Relaxed surfaces of La3Zn2Sn2 (Immm)

Miller indices refer to the conventional cell with roughly a = 4.4 Å, b = 4.5 Å, c = 19.2 Å. A slab's termination, or an adsorbate's site, needn't be the most stable one. Unless it was free, the lattice is the bulk crystal's, which may come from another functional.

A (001) slab (6 La, 4 Sn and 4 Zn atoms), relaxed in PBEsol:
14
Lattice="4.4287 0 0 0 4.498 0 0 0 32.3704" pbc="T T F"
La 2.214 0 7.935
Sn 0 2.249 8.613
Zn 2.214 2.249 10.163
La 0 0 11.352
Zn 2.214 2.249 12.544
Sn 0 2.249 14.058
La 2.214 0 14.931
La 0 2.249 17.439
Sn 2.214 0 18.312
Zn 0 0 19.827
La 2.214 2.249 21.018
Zn 0 0 22.207
Sn 2.214 0 23.757
La 0 2.249 24.436

A (001) slab with La beyond the crystal's formula (4 La, 2 Sn and 2 Zn atoms), relaxed in PBEsol:
8
Lattice="4.4287 0 0 0 4.498 0 0 0 25.2693" pbc="T T F"
La 0 0 8.12
Zn 2.214 2.249 8.818
Sn 0 2.249 10.521
La 2.214 0 11.375
La 0 2.249 13.894
Sn 2.214 0 14.748
Zn 0 0 16.451
La 2.214 2.249 17.15

A (001) slab with La3Zn4 beyond the crystal's formula (12 La, 6 Sn and 10 Zn atoms), relaxed in PBEsol:
28
Lattice="4.4287 0 0 0 8.996 0 0 0 32.3704" pbc="T T F"
La 2.214 0.121 8.029
La 2.214 4.391 8.019
Sn 0 6.752 8.569
Zn 0 2.257 8.95
Zn 2.214 6.746 10.143
Zn 2.214 2.26 10.177
La 0 4.511 11.385
La 0 8.986 11.382
Zn 2.214 6.759 12.533
Zn 2.214 2.237 12.573
Sn 0 2.246 14.087
Sn 0 6.748 14.056
La 2.214 4.503 14.922
La 2.214 8.989 14.937
La 0 2.244 17.449
La 0 6.754 17.434
Sn 2.214 4.501 18.284
Sn 2.214 8.995 18.314
Zn 0 4.51 19.797
Zn 0 8.984 19.838
La 2.214 2.236 20.986
La 2.214 6.757 20.989
Zn 0 0.001 22.227
Zn 0 4.487 22.194
Zn 2.214 4.49 23.42
Sn 2.214 8.991 23.801
La 0 6.626 24.342
La 0 2.356 24.351
